Relaxed structures from a DFT study of the reaction OH* + CF3COOH → O2CCF3* + H2O (surface group's replacement) on hydroxylated monoclinic HfO2(-111), with 2.3 terminal OH and 2.3 bridging OH per nm²

They can include metastable forms and reference structures, such as a clean host or a free molecule. Learned potentials proposed many of the starting structures, and made any amorphous part.

A slab (C2F3H13Hf36O80), relaxed in r2SCAN+rVV10 with the first 45 atoms held:
134
Lattice="11.8704 0 0 -4.9449 11.0328 0 0 0 30" pbc="T T F"
H 5.751 0.775 6.004
H 0.148 4.439 6
H 6.411 8.122 6.001
O 6.536 0.742 6.556
O 0.933 4.409 6.553
O 7.196 8.091 6.554
H 7.313 2.317 6.789
H 1.708 5.995 6.787
H -3.897 9.674 6.787
O 7.827 3.063 7.194
O 2.221 6.74 7.193
O -3.384 10.418 7.194
O 10.59 0.437 7.717
O 4.985 4.115 7.717
O -0.62 7.793 7.717
O 4.18 0.523 7.891
O -1.425 4.201 7.891
O 4.84 7.878 7.891
O 1.743 1.992 8.309
Hf 9.5 2.307 8.263
O 8.008 5.67 8.308
Hf 3.895 5.984 8.263
O 2.403 9.348 8.307
Hf -1.71 9.662 8.263
Hf 6.26 0.164 8.485
O 8.253 0.694 8.528
Hf 3.756 2.563 8.468
Hf 0.655 3.841 8.484
O 2.648 4.372 8.528
Hf -1.849 6.241 8.467
Hf 6.92 7.519 8.484
O -2.957 8.05 8.527
Hf 4.416 9.918 8.467
Hf 0.508 0.409 8.787
Hf 6.774 4.087 8.787
Hf 1.168 7.764 8.787
O 5.817 2.115 9.188
O 0.213 5.793 9.187
O 6.478 9.47 9.187
O -0.555 2.245 9.378
O 5.71 5.923 9.378
O 0.105 9.6 9.378
O 8.502 3.201 9.729
O 2.897 6.879 9.728
O -2.708 10.556 9.728
O 3.696 2.751 10.432
O -1.905 6.446 10.436
O 4.362 10.132 10.434
O 6.612 0.147 10.792
O 1.009 3.836 10.791
O 7.276 7.5 10.792
O 0.203 0.299 10.937
O 6.466 3.976 10.935
O 0.867 7.656 10.948
Hf 5.499 1.968 11.294
Hf -0.123 5.659 11.292
Hf 6.154 9.339 11.296
Hf -0.273 2.28 11.54
Hf 5.996 5.953 11.547
O 4.228 0.407 11.628
O -1.387 4.091 11.605
O 4.888 7.77 11.602
Hf 0.392 9.638 11.599
O 9.63 1.687 11.689
O 4.01 5.361 11.666
Hf 2.913 7.193 11.735
O -1.579 9.023 11.689
Hf 8.502 3.491 11.752
Hf -2.686 10.832 11.754
Hf 8.357 0.125 11.996
Hf 2.766 3.791 11.963
Hf -2.853 7.467 11.995
O 1.769 1.779 12.339
O 2.444 9.163 12.341
O 8.027 5.464 12.355
O 7.231 1.952 12.503
O 1.626 5.644 12.524
O -3.965 9.308 12.5
O 4.555 3.002 12.837
O 5.207 10.362 12.842
O -1.057 6.651 12.861
O -0.251 2.593 13.573
O 5.959 6.189 13.579
O 0.39 9.879 13.631
O 8.798 3.522 13.93
O 3.213 7.208 13.885
O 2.412 3.68 14.04
O -2.386 10.878 13.954
O -3.205 7.316 14.076
O 3.088 11.017 14.1
Hf 1.477 1.66 14.45
Hf 7.728 5.362 14.511
Hf 2.133 9.036 14.493
Hf 1.994 5.622 14.686
O 6.265 8.733 14.706
O 5.59 1.397 14.832
Hf 4.501 3.233 14.794
O 0.024 5.037 14.845
Hf -1.114 6.881 14.824
Hf -3.602 9.27 14.816
Hf 5.161 10.555 14.807
Hf 7.592 1.924 14.859
O 0.247 0.092 14.982
Hf -1.296 3.452 15.029
O 6.498 3.784 14.987
Hf 5.01 7.162 15.04
O 0.927 7.412 15.008
Hf -0.618 10.841 15.202
O -1.543 8.852 15.343
O 9.707 1.548 15.352
O 3.984 5.268 15.432
O 3.225 1.758 15.47
O -2.346 5.331 15.567
O 3.939 8.998 15.566
O 6.672 6.391 16.1
O 1.173 9.999 16.086
O 0.406 2.683 16.162
H 7.192 7.13 16.517
H 1.208 4.046 16.738
O 7.941 8.686 16.721
H 1.652 10.582 16.692
O 7.504 1.658 16.825
O 1.724 4.9 16.798
H 0.382 2.013 16.864
O 3.898 0 17.287
H 6.716 1.883 17.326
H 2.55 4.707 17.258
H -3.221 8.811 17.359
F 4.688 2.641 17.636
O 1.845 0.76 17.822
C 3.057 0.831 17.78
C 3.747 2.056 18.454
F 2.874 3.027 18.753
F 4.385 1.705 19.568

A slab (C2F3H13Hf36O80), relaxed in r2SCAN+rVV10 with the first 45 atoms held:
134
Lattice="11.8704 0 0 -4.9449 11.0328 0 0 0 30" pbc="T T F"
H 5.751 0.775 6.004
H 0.148 4.439 6
H 6.411 8.122 6.001
O 6.536 0.742 6.556
O 0.933 4.409 6.553
O 7.196 8.091 6.554
H 7.313 2.317 6.789
H 1.708 5.995 6.787
H -3.897 9.674 6.787
O 7.827 3.063 7.194
O 2.221 6.74 7.193
O -3.384 10.418 7.194
O 10.59 0.437 7.717
O 4.985 4.115 7.717
O -0.62 7.793 7.717
O 4.18 0.523 7.891
O -1.425 4.201 7.891
O 4.84 7.878 7.891
O 1.743 1.992 8.309
Hf 9.5 2.307 8.263
O 8.008 5.67 8.308
Hf 3.895 5.984 8.263
O 2.403 9.348 8.307
Hf -1.71 9.662 8.263
Hf 6.26 0.164 8.485
O 8.253 0.694 8.528
Hf 3.756 2.563 8.468
Hf 0.655 3.841 8.484
O 2.648 4.372 8.528
Hf -1.849 6.241 8.467
Hf 6.92 7.519 8.484
O -2.957 8.05 8.527
Hf 4.416 9.918 8.467
Hf 0.508 0.409 8.787
Hf 6.774 4.087 8.787
Hf 1.168 7.764 8.787
O 5.817 2.115 9.188
O 0.213 5.793 9.187
O 6.478 9.47 9.187
O -0.555 2.245 9.378
O 5.71 5.923 9.378
O 0.105 9.6 9.378
O 8.502 3.201 9.729
O 2.897 6.879 9.728
O -2.708 10.556 9.728
O 3.7 2.774 10.441
O -1.902 6.444 10.434
O 4.358 10.124 10.433
O 6.61 0.154 10.792
O 1.016 3.826 10.796
O 7.274 7.502 10.781
O 0.204 0.3 10.938
O 6.471 3.977 10.942
O 0.867 7.652 10.941
Hf 5.477 1.988 11.316
Hf -0.107 5.652 11.297
Hf 6.151 9.33 11.293
Hf -0.265 2.28 11.543
Hf 5.998 5.955 11.545
Hf 0.392 9.635 11.544
O 4.22 0.411 11.617
O -1.379 4.093 11.608
O 4.882 7.77 11.608
O 9.624 1.683 11.675
Hf 8.515 3.499 11.747
O 4.024 5.359 11.689
O -1.584 9.034 11.675
Hf 2.906 7.171 11.751
Hf -2.702 10.847 11.751
Hf 8.359 0.119 11.98
Hf 2.773 3.787 12.016
Hf -2.848 7.473 11.981
O 1.767 1.791 12.361
O 8.039 5.475 12.351
O 2.43 9.153 12.351
O 7.238 1.954 12.513
O 1.636 5.625 12.518
O -3.98 9.299 12.498
O -1.053 6.68 12.849
O 5.206 10.36 12.845
O 4.543 2.983 12.887
O -0.288 2.54 13.573
O 5.997 6.242 13.569
O 0.384 9.899 13.578
O 8.821 3.531 13.91
O 3.194 7.221 13.917
O -2.416 10.853 13.906
O 2.423 3.655 14.117
O -3.173 7.343 14.082
O 3.08 11.019 14.086
Hf 1.463 1.671 14.505
Hf 7.737 5.369 14.502
Hf 2.131 9.04 14.504
O 6.254 8.758 14.745
O 5.605 1.391 14.798
Hf 7.587 1.946 14.762
O -0.012 5.075 14.755
Hf 1.986 5.613 14.804
Hf -1.112 6.892 14.812
Hf -3.623 9.281 14.802
Hf 5.153 10.568 14.806
Hf 4.48 3.215 14.91
O 6.517 3.783 14.932
O 0.235 0.095 15.006
Hf -1.256 3.473 15.034
Hf 5.004 7.154 15.029
O 0.901 7.456 15.006
Hf -0.611 10.823 15.036
O 9.647 1.569 15.414
O 4.053 5.28 15.388
O -1.545 8.925 15.418
O 3.229 1.605 15.544
O -2.346 5.344 15.581
O 3.92 9.029 15.576
O 0.41 2.709 16.101
O 6.682 6.398 16.09
O 1.077 10.059 16.109
H 0.934 3.458 16.494
H 7.198 7.146 16.494
H 1.585 10.789 16.523
O 1.716 5.003 16.732
O 7.968 8.693 16.735
O 7.351 1.484 16.782
H 8.219 1.376 17.186
O 4.94 3.037 17.166
H 2.52 4.939 17.256
H -3.102 8.654 17.265
C 5.862 2.971 17.947
O 6.758 3.924 18.085
F 5.339 0.749 18.637
H 7.433 3.656 18.726
C 5.822 1.902 19.059
F 7.039 1.709 19.604
F 5.02 2.365 20.036

A slab (C2F3H13Hf36O80), relaxed in r2SCAN+rVV10 with the first 45 atoms held:
134
Lattice="11.8704 0 0 -4.9449 11.0328 0 0 0 30" pbc="T T F"
H 5.751 0.775 6.004
H 0.148 4.439 6
H 6.411 8.122 6.001
O 6.536 0.742 6.556
O 0.933 4.409 6.553
O 7.196 8.091 6.554
H 7.313 2.317 6.789
H 1.708 5.995 6.787
H -3.897 9.674 6.787
O 7.827 3.063 7.194
O 2.221 6.74 7.193
O -3.384 10.418 7.194
O 10.59 0.437 7.717
O 4.985 4.115 7.717
O -0.62 7.793 7.717
O 4.18 0.523 7.891
O -1.425 4.201 7.891
O 4.84 7.878 7.891
O 1.743 1.992 8.309
Hf 9.5 2.307 8.263
O 8.008 5.67 8.308
Hf 3.895 5.984 8.263
O 2.403 9.348 8.307
Hf -1.71 9.662 8.263
Hf 6.26 0.164 8.485
O 8.253 0.694 8.528
Hf 3.756 2.563 8.468
Hf 0.655 3.841 8.484
O 2.648 4.372 8.528
Hf -1.849 6.241 8.467
Hf 6.92 7.519 8.484
O -2.957 8.05 8.527
Hf 4.416 9.918 8.467
Hf 0.508 0.409 8.787
Hf 6.774 4.087 8.787
Hf 1.168 7.764 8.787
O 5.817 2.115 9.188
O 0.213 5.793 9.187
O 6.478 9.47 9.187
O -0.555 2.245 9.378
O 5.71 5.923 9.378
O 0.105 9.6 9.378
O 8.502 3.201 9.729
O 2.897 6.879 9.728
O -2.708 10.556 9.728
O 3.701 2.768 10.432
O -1.909 6.442 10.432
O 4.367 10.126 10.437
O 6.611 0.144 10.799
O 1.01 3.83 10.78
O 7.278 7.515 10.793
O 0.207 0.292 10.944
O 6.467 3.977 10.935
O 0.86 7.661 10.943
Hf 5.494 1.98 11.298
Hf -0.109 5.652 11.29
Hf 6.147 9.334 11.289
Hf -0.267 2.28 11.539
Hf 5.995 5.957 11.546
O 4.222 0.414 11.609
O -1.383 4.087 11.598
O 4.885 7.769 11.598
Hf 0.384 9.636 11.596
O 9.634 1.665 11.688
Hf 8.513 3.481 11.75
O 4.028 5.368 11.685
O -1.601 9.034 11.688
Hf -2.683 10.863 11.749
Hf 2.901 7.182 11.752
Hf 8.355 0.112 11.993
Hf 2.76 3.809 11.978
Hf -2.845 7.455 11.979
O 1.772 1.802 12.339
O 8.028 5.456 12.346
O 2.431 9.155 12.353
O 7.237 1.948 12.5
O 1.629 5.642 12.489
O -3.979 9.311 12.546
O 4.555 3.01 12.844
O -1.069 6.664 12.84
O 5.215 10.303 12.872
O -0.278 2.563 13.561
O 6.01 6.277 13.583
O 0.36 9.876 13.623
O 8.814 3.515 13.92
O 3.207 7.201 13.918
O -2.38 10.898 13.926
O 2.427 3.701 14.053
O -3.219 7.311 14.077
O 3.095 11.022 14.08
Hf 1.469 1.706 14.482
Hf 7.751 5.337 14.493
Hf 2.106 9.044 14.508
O -0.004 5.059 14.745
Hf -3.573 9.305 14.686
O 5.592 1.395 14.786
Hf 7.588 1.915 14.823
Hf 4.498 3.233 14.811
Hf 1.986 5.61 14.812
Hf -1.112 6.875 14.801
Hf 5.16 10.573 14.823
O 0.255 0.105 14.954
Hf -1.251 3.464 15.041
O 6.515 3.77 14.97
Hf 4.999 7.149 15.049
O 0.898 7.439 15.008
O 6.334 8.764 15
Hf -0.615 10.873 15.194
O -1.607 8.849 15.321
O 9.694 1.555 15.398
O 4.072 5.274 15.414
O 3.239 1.745 15.481
O 3.935 9.012 15.549
O -2.35 5.334 15.577
O 0.424 2.704 16.091
O 6.669 6.296 16.125
O 1.157 10.06 16.087
H 0.945 3.451 16.496
H 1.647 10.782 16.552
O 7.376 1.343 16.742
O 1.717 4.978 16.724
H 7.194 6.858 16.704
O -3.587 9.306 16.949
H -2.708 9.682 17.23
O -1.387 10.766 17.234
H 8.158 1.337 17.299
H 2.493 4.919 17.288
H -4.253 9.855 17.381
O 4.401 1.663 18.044
C 3.647 0.722 18.072
F 1.341 0.711 18.642
C 2.583 0.604 19.192
F -2.314 10.436 19.798
F 2.699 1.546 20.114

A slab (C2F3H13Hf36O80), relaxed in r2SCAN+rVV10 with the first 45 atoms held:
134
Lattice="11.8704 0 0 -4.9449 11.0328 0 0 0 30" pbc="T T F"
H 5.751 0.775 6.004
H 0.148 4.439 6
H 6.411 8.122 6.001
O 6.536 0.742 6.556
O 0.933 4.409 6.553
O 7.196 8.091 6.554
H 7.313 2.317 6.789
H 1.708 5.995 6.787
H -3.897 9.674 6.787
O 7.827 3.063 7.194
O 2.221 6.74 7.193
O -3.384 10.418 7.194
O 10.59 0.437 7.717
O 4.985 4.115 7.717
O -0.62 7.793 7.717
O 4.18 0.523 7.891
O -1.425 4.201 7.891
O 4.84 7.878 7.891
O 1.743 1.992 8.309
Hf 9.5 2.307 8.263
O 8.008 5.67 8.308
Hf 3.895 5.984 8.263
O 2.403 9.348 8.307
Hf -1.71 9.662 8.263
Hf 6.26 0.164 8.485
O 8.253 0.694 8.528
Hf 3.756 2.563 8.468
Hf 0.655 3.841 8.484
O 2.648 4.372 8.528
Hf -1.849 6.241 8.467
Hf 6.92 7.519 8.484
O -2.957 8.05 8.527
Hf 4.416 9.918 8.467
Hf 0.508 0.409 8.787
Hf 6.774 4.087 8.787
Hf 1.168 7.764 8.787
O 5.817 2.116 9.188
O 0.213 5.793 9.187
O 6.478 9.47 9.187
O -0.556 2.245 9.378
O 5.71 5.923 9.378
O 0.104 9.6 9.378
O 8.502 3.201 9.728
O 2.897 6.879 9.728
O -2.708 10.556 9.728
O 3.701 2.771 10.434
O -1.907 6.438 10.43
O 4.358 10.118 10.443
O 6.622 0.149 10.797
O 1.009 3.819 10.778
O 7.266 7.518 10.808
O 0.211 0.297 10.944
O 6.469 3.979 10.942
O 0.859 7.652 10.936
Hf 5.502 1.983 11.296
Hf -0.108 5.646 11.289
Hf 6.124 9.346 11.324
Hf -0.266 2.276 11.547
Hf 0.391 9.637 11.532
O 4.223 0.42 11.589
O -1.377 4.087 11.618
Hf 5.991 5.964 11.585
O 4.876 7.765 11.632
O 9.63 1.678 11.673
Hf 8.512 3.485 11.74
O 4.022 5.354 11.679
O -1.595 9.039 11.665
Hf -2.688 10.867 11.736
Hf 2.904 7.16 11.759
Hf 8.382 0.114 12.02
Hf 2.757 3.793 11.983
Hf -2.844 7.465 11.966
O 8.044 5.468 12.33
O 1.773 1.804 12.353
O 2.411 9.14 12.355
O 7.239 1.957 12.506
O 1.624 5.615 12.492
O -3.966 9.314 12.537
O -1.055 6.681 12.835
O 4.554 3.006 12.853
O 5.216 10.346 12.894
O -0.278 2.527 13.579
O 6.004 6.217 13.623
O 0.33 9.903 13.562
O 8.801 3.526 13.909
O 3.183 7.143 13.926
O -2.394 10.897 13.892
O 8.009 0.006 14.089
O 2.432 3.663 14.088
O -3.178 7.32 14.074
Hf 1.468 1.687 14.511
Hf 7.75 5.33 14.457
Hf 2.072 9.024 14.466
O -0.013 5.065 14.717
Hf -3.627 9.302 14.68
O 5.587 1.396 14.758
Hf 7.589 1.92 14.816
Hf 4.494 3.218 14.817
Hf 1.986 5.593 14.813
Hf -1.114 6.87 14.794
O 6.289 8.711 14.796
Hf 5.139 10.573 14.945
O 0.28 0.077 15.008
Hf -1.259 3.464 15.038
O 6.517 3.765 15.039
O 0.873 7.441 15
Hf -0.611 10.839 15.045
Hf 4.96 7.19 15.14
O 9.661 1.593 15.409
O -1.621 8.939 15.427
O 3.843 9.01 15.383
O 4.07 5.233 15.453
O 3.256 1.666 15.576
O -2.335 5.33 15.57
O 0.422 2.719 16.094
O 6.793 6.305 16.124
O 1.053 10.058 16.084
H 0.932 3.464 16.51
H 1.581 10.8 16.486
O 7.321 1.289 16.734
O 1.673 5.031 16.74
H 7.533 7.657 16.711
H 6.557 5.716 16.849
O 8.014 8.534 16.785
O 5.393 10.106 17.126
H -2.99 8.374 17.176
H 8.114 1.212 17.274
H 2.44 5.029 17.319
O 5.073 7.859 17.286
C 5.239 9.023 17.729
C 5.308 9.09 19.274
F 6.466 8.542 19.689
F 5.255 10.339 19.73
F 4.306 8.398 19.828

A slab (C2F3H11Hf36O79), relaxed in r2SCAN+rVV10 with the first 45 atoms held:
131
Lattice="11.8704 0 0 -4.9449 11.0328 0 0 0 30" pbc="T T F"
H 5.751 0.775 6.004
H 0.148 4.439 6
H 6.411 8.122 6.001
O 6.536 0.742 6.556
O 0.933 4.409 6.553
O 7.196 8.091 6.554
H 7.313 2.317 6.789
H 1.708 5.995 6.787
H -3.897 9.674 6.787
O 7.827 3.063 7.194
O 2.221 6.74 7.193
O -3.384 10.418 7.194
O 10.59 0.437 7.717
O 4.985 4.115 7.717
O -0.62 7.793 7.717
O 4.18 0.523 7.891
O -1.425 4.201 7.891
O 4.84 7.878 7.891
O 1.743 1.992 8.309
Hf 9.5 2.307 8.263
O 8.008 5.67 8.308
Hf 3.895 5.984 8.263
O 2.403 9.348 8.307
Hf -1.71 9.662 8.263
Hf 6.26 0.164 8.485
O 8.253 0.694 8.528
Hf 3.756 2.563 8.468
Hf 0.655 3.841 8.484
O 2.648 4.372 8.528
Hf -1.849 6.241 8.467
Hf 6.92 7.519 8.484
O -2.957 8.05 8.527
Hf 4.416 9.918 8.467
Hf 0.508 0.409 8.787
Hf 6.774 4.087 8.787
Hf 1.168 7.764 8.787
O 5.817 2.115 9.188
O 0.213 5.793 9.187
O 6.478 9.47 9.187
O -0.555 2.245 9.378
O 5.71 5.923 9.378
O 0.105 9.6 9.378
O 8.502 3.201 9.729
O 2.897 6.879 9.728
O -2.708 10.556 9.728
O 3.702 2.77 10.429
O -1.91 6.448 10.432
O 4.368 10.13 10.438
O 6.615 0.144 10.798
O 1.009 3.83 10.777
O 7.28 7.517 10.797
O 0.206 0.293 10.946
O 6.468 3.977 10.936
O 0.86 7.662 10.943
Hf 5.497 1.978 11.294
Hf -0.111 5.653 11.287
Hf 6.149 9.335 11.293
Hf -0.266 2.28 11.542
Hf 5.996 5.959 11.546
O 4.223 0.414 11.598
O -1.386 4.086 11.589
O 4.885 7.768 11.589
Hf 0.385 9.638 11.592
O 9.636 1.663 11.7
O 4.03 5.367 11.689
O -1.598 9.036 11.694
Hf -2.685 10.865 11.748
Hf 8.514 3.482 11.751
Hf 2.902 7.182 11.753
Hf 8.356 0.108 11.998
Hf 2.759 3.81 11.97
Hf -2.847 7.461 11.986
O 1.775 1.807 12.336
O 8.028 5.456 12.347
O 2.429 9.154 12.357
O 7.236 1.947 12.504
O 1.628 5.642 12.488
O -3.972 9.318 12.546
O 4.552 3.002 12.835
O -1.074 6.656 12.836
O 5.199 10.281 12.878
O -0.266 2.589 13.559
O 6.012 6.289 13.584
O 0.372 9.902 13.618
O 8.817 3.517 13.92
O 3.213 7.203 13.916
O -2.359 10.92 13.93
O 2.435 3.701 14.051
O -3.227 7.314 14.083
O 3.094 11.023 14.091
Hf 1.484 1.721 14.482
Hf 7.755 5.343 14.491
Hf 2.111 9.046 14.509
Hf -3.565 9.326 14.704
O 0.241 0.13 14.841
O 5.591 1.4 14.796
Hf 7.589 1.919 14.82
Hf 4.501 3.239 14.794
O 0.004 5.056 14.752
Hf 1.991 5.614 14.809
Hf -1.109 6.867 14.793
Hf 5.171 10.575 14.831
Hf -1.249 3.464 15.043
O 6.514 3.775 14.959
O 0.905 7.44 14.997
O 6.353 8.768 15.029
Hf 5.005 7.157 15.054
Hf -0.62 10.865 15.181
O -1.575 8.833 15.258
O 9.686 1.557 15.407
O 4.074 5.277 15.414
O 3.255 1.76 15.528
O 3.935 9.008 15.548
O -2.348 5.331 15.579
O 0.426 2.696 16.096
O 6.662 6.283 16.13
O 1.132 10.054 16.103
H 0.946 3.441 16.502
H 1.629 10.775 16.558
O 1.72 4.988 16.724
H 7.166 6.827 16.742
O 7.341 1.379 16.755
O -3.506 9.682 16.881
O -1.516 10.691 17.19
H 8.129 1.357 17.304
H 2.499 4.941 17.284
C -2.573 10.157 17.573
C -2.739 10.066 19.108
F -3.96 9.655 19.455
F -1.848 9.189 19.597
F 2.43 0.22 19.677

A slab (C2F3H11Hf36O79), relaxed in r2SCAN+rVV10 with the first 45 atoms held:
131
Lattice="11.8704 0 0 -4.9449 11.0328 0 0 0 30" pbc="T T F"
H 5.751 0.775 6.004
H 0.148 4.439 6
H 6.411 8.122 6.001
O 6.536 0.742 6.556
O 0.933 4.409 6.553
O 7.196 8.091 6.554
H 7.313 2.317 6.789
H 1.708 5.995 6.787
H -3.897 9.674 6.787
O 7.827 3.063 7.194
O 2.221 6.74 7.193
O -3.384 10.418 7.194
O 10.59 0.437 7.717
O 4.985 4.115 7.717
O -0.62 7.793 7.717
O 4.18 0.523 7.891
O -1.425 4.201 7.891
O 4.84 7.878 7.891
O 1.743 1.992 8.309
Hf 9.5 2.307 8.263
O 8.008 5.67 8.308
Hf 3.895 5.984 8.263
O 2.403 9.348 8.307
Hf -1.71 9.662 8.263
Hf 6.26 0.164 8.485
O 8.253 0.694 8.528
Hf 3.756 2.563 8.468
Hf 0.655 3.841 8.484
O 2.648 4.372 8.528
Hf -1.849 6.241 8.467
Hf 6.92 7.519 8.484
O -2.957 8.05 8.527
Hf 4.416 9.918 8.467
Hf 0.508 0.409 8.787
Hf 6.774 4.087 8.787
Hf 1.168 7.764 8.787
O 5.817 2.115 9.188
O 0.213 5.793 9.187
O 6.478 9.47 9.187
O -0.555 2.245 9.378
O 5.71 5.923 9.378
O 0.105 9.6 9.378
O 8.502 3.201 9.729
O 2.897 6.879 9.728
O -2.708 10.556 9.728
O 3.707 2.773 10.432
O -1.904 6.457 10.433
O 4.36 10.13 10.44
O 6.624 0.145 10.799
O 1.009 3.834 10.777
O 7.273 7.514 10.799
O 0.205 0.298 10.945
O 6.472 3.975 10.942
O 0.862 7.657 10.939
Hf 5.502 1.976 11.298
Hf -0.114 5.655 11.293
Hf 6.132 9.344 11.317
Hf -0.267 2.284 11.541
Hf 5.998 5.96 11.545
O 4.227 0.416 11.594
O -1.39 4.094 11.579
O 4.879 7.761 11.604
Hf 0.394 9.637 11.553
O 9.637 1.673 11.707
Hf 8.514 3.488 11.749
O 4.024 5.362 11.682
O -1.589 9.039 11.682
Hf -2.69 10.865 11.74
Hf 2.901 7.173 11.753
Hf 8.38 0.1 12.022
Hf 2.758 3.805 11.975
Hf -2.846 7.47 11.983
O 1.776 1.811 12.33
O 8.036 5.471 12.345
O 2.419 9.146 12.368
O 7.243 1.944 12.518
O 1.623 5.63 12.501
O -3.966 9.315 12.526
O 4.549 2.998 12.847
O -1.067 6.671 12.856
O 5.18 10.283 12.89
O -0.25 2.64 13.551
O 6.001 6.239 13.583
O 0.364 9.897 13.589
O 8.81 3.547 13.914
O 3.196 7.187 13.914
O -2.36 10.907 13.89
O 2.437 3.68 14.074
O -3.199 7.345 14.092
O 3.083 11.006 14.125
Hf 1.482 1.718 14.469
Hf 7.747 5.35 14.487
Hf 2.128 9.034 14.516
O 0.228 0.144 14.714
Hf -3.614 9.345 14.697
O 5.593 1.393 14.763
Hf 7.595 1.929 14.809
Hf 4.497 3.216 14.809
O -0.012 5.093 14.782
Hf 1.981 5.61 14.816
Hf -1.123 6.902 14.819
O 6.314 8.729 14.867
Hf 5.152 10.578 14.926
Hf -1.255 3.482 15.034
O 6.51 3.77 14.977
Hf 4.994 7.149 15.04
O 0.891 7.46 15.007
Hf -0.599 10.833 15.062
O 9.669 1.602 15.373
O 4.066 5.255 15.411
O -1.628 8.922 15.403
O 3.258 1.674 15.566
O -2.358 5.356 15.582
O 3.907 8.959 15.563
O 0.418 2.683 16.086
O 6.658 6.302 16.124
O 1.073 10.061 16.109
H 0.938 3.416 16.509
H 1.591 10.803 16.517
O 7.332 1.327 16.731
O 1.718 4.988 16.733
H 7.171 6.796 16.769
O -3.878 9.684 16.847
O 5.885 10.488 17.034
H 8.114 1.271 17.288
H 2.502 4.949 17.285
C 7.006 10.175 17.464
C -4.6 10.395 18.973
F 1.395 0.176 19.139
F 7.556 9.219 19.557
F 6.223 10.927 19.595

A slab (C2F3H11Hf36O79), relaxed in r2SCAN+rVV10 with the first 45 atoms held:
131
Lattice="11.8704 0 0 -4.9449 11.0328 0 0 0 30" pbc="T T F"
H 5.751 0.775 6.004
H 0.148 4.439 6
H 6.411 8.122 6.001
O 6.536 0.742 6.556
O 0.933 4.409 6.553
O 7.196 8.091 6.554
H 7.313 2.317 6.789
H 1.708 5.995 6.787
H -3.897 9.674 6.787
O 7.827 3.063 7.194
O 2.221 6.74 7.193
O -3.384 10.418 7.194
O 10.59 0.437 7.717
O 4.985 4.115 7.717
O -0.62 7.793 7.717
O 4.18 0.523 7.891
O -1.425 4.201 7.891
O 4.84 7.878 7.891
O 1.743 1.992 8.309
Hf 9.5 2.307 8.263
O 8.008 5.67 8.308
Hf 3.895 5.984 8.263
O 2.403 9.348 8.307
Hf -1.71 9.662 8.263
Hf 6.26 0.164 8.485
O 8.253 0.694 8.528
Hf 3.756 2.563 8.468
Hf 0.655 3.841 8.484
O 2.648 4.372 8.528
Hf -1.849 6.241 8.467
Hf 6.92 7.519 8.484
O -2.957 8.05 8.527
Hf 4.416 9.918 8.467
Hf 0.508 0.409 8.787
Hf 6.774 4.087 8.787
Hf 1.168 7.764 8.787
O 5.817 2.116 9.188
O 0.213 5.793 9.187
O 6.478 9.47 9.187
O -0.556 2.245 9.378
O 5.71 5.923 9.378
O 0.104 9.6 9.378
O 8.502 3.201 9.728
O 2.897 6.879 9.728
O -2.708 10.556 9.728
O 3.706 2.772 10.433
O -1.904 6.455 10.433
O 4.36 10.128 10.44
O 6.623 0.145 10.799
O 1.009 3.833 10.777
O 7.273 7.514 10.8
O 0.205 0.298 10.944
O 6.472 3.975 10.942
O 0.863 7.657 10.939
Hf 5.502 1.976 11.297
Hf -0.115 5.655 11.293
Hf 6.132 9.345 11.318
Hf -0.267 2.283 11.541
Hf 5.998 5.959 11.546
O 4.227 0.416 11.595
O -1.389 4.093 11.583
O 4.879 7.762 11.609
Hf 0.394 9.636 11.552
O 9.635 1.674 11.703
Hf 8.513 3.487 11.75
O 4.023 5.361 11.68
O -1.589 9.039 11.68
Hf -2.69 10.864 11.739
Hf 2.901 7.172 11.753
Hf 8.38 0.101 12.022
Hf 2.758 3.804 11.976
Hf -2.846 7.47 11.982
O 1.775 1.81 12.332
O 8.037 5.47 12.346
O 2.42 9.146 12.367
O 7.243 1.943 12.518
O 1.623 5.629 12.5
O -3.966 9.315 12.524
O 4.549 2.999 12.847
O -1.067 6.673 12.856
O 5.185 10.294 12.889
O -0.254 2.629 13.554
O 5.999 6.23 13.583
O 0.363 9.895 13.587
O 8.809 3.543 13.915
O 3.193 7.185 13.912
O -2.364 10.905 13.89
O 2.435 3.678 14.074
O -3.199 7.343 14.091
O 3.083 11.005 14.124
Hf 1.481 1.716 14.473
Hf 7.746 5.348 14.489
Hf 2.126 9.033 14.515
O 0.234 0.139 14.744
Hf -3.616 9.34 14.697
O 5.593 1.391 14.76
Hf 7.594 1.927 14.81
Hf 4.496 3.215 14.809
O -0.015 5.091 14.777
Hf 1.979 5.609 14.814
Hf -1.124 6.9 14.819
O 6.305 8.727 14.84
Hf 5.152 10.577 14.926
Hf -1.256 3.479 15.035
O 6.51 3.768 14.981
Hf 4.992 7.148 15.036
O 0.889 7.459 15.007
Hf -0.599 10.831 15.059
O 9.669 1.599 15.379
O 4.064 5.253 15.41
O -1.63 8.924 15.404
O 3.258 1.672 15.567
O -2.358 5.354 15.583
O 3.904 8.957 15.561
O 0.42 2.691 16.086
O 6.657 6.309 16.122
O 1.071 10.06 16.107
H 0.938 3.427 16.505
H 1.59 10.803 16.515
O 7.327 1.325 16.732
O 1.714 4.994 16.732
H 7.165 6.785 16.784
O -3.92 9.568 16.855
O 5.863 10.423 17.041
H 8.107 1.268 17.291
H 2.499 4.96 17.285
C 6.944 10.001 17.481
C 7.09 9.921 19.018
F 7.047 8.621 19.379
F -3.61 10.423 19.419
F 6.113 10.56 19.653
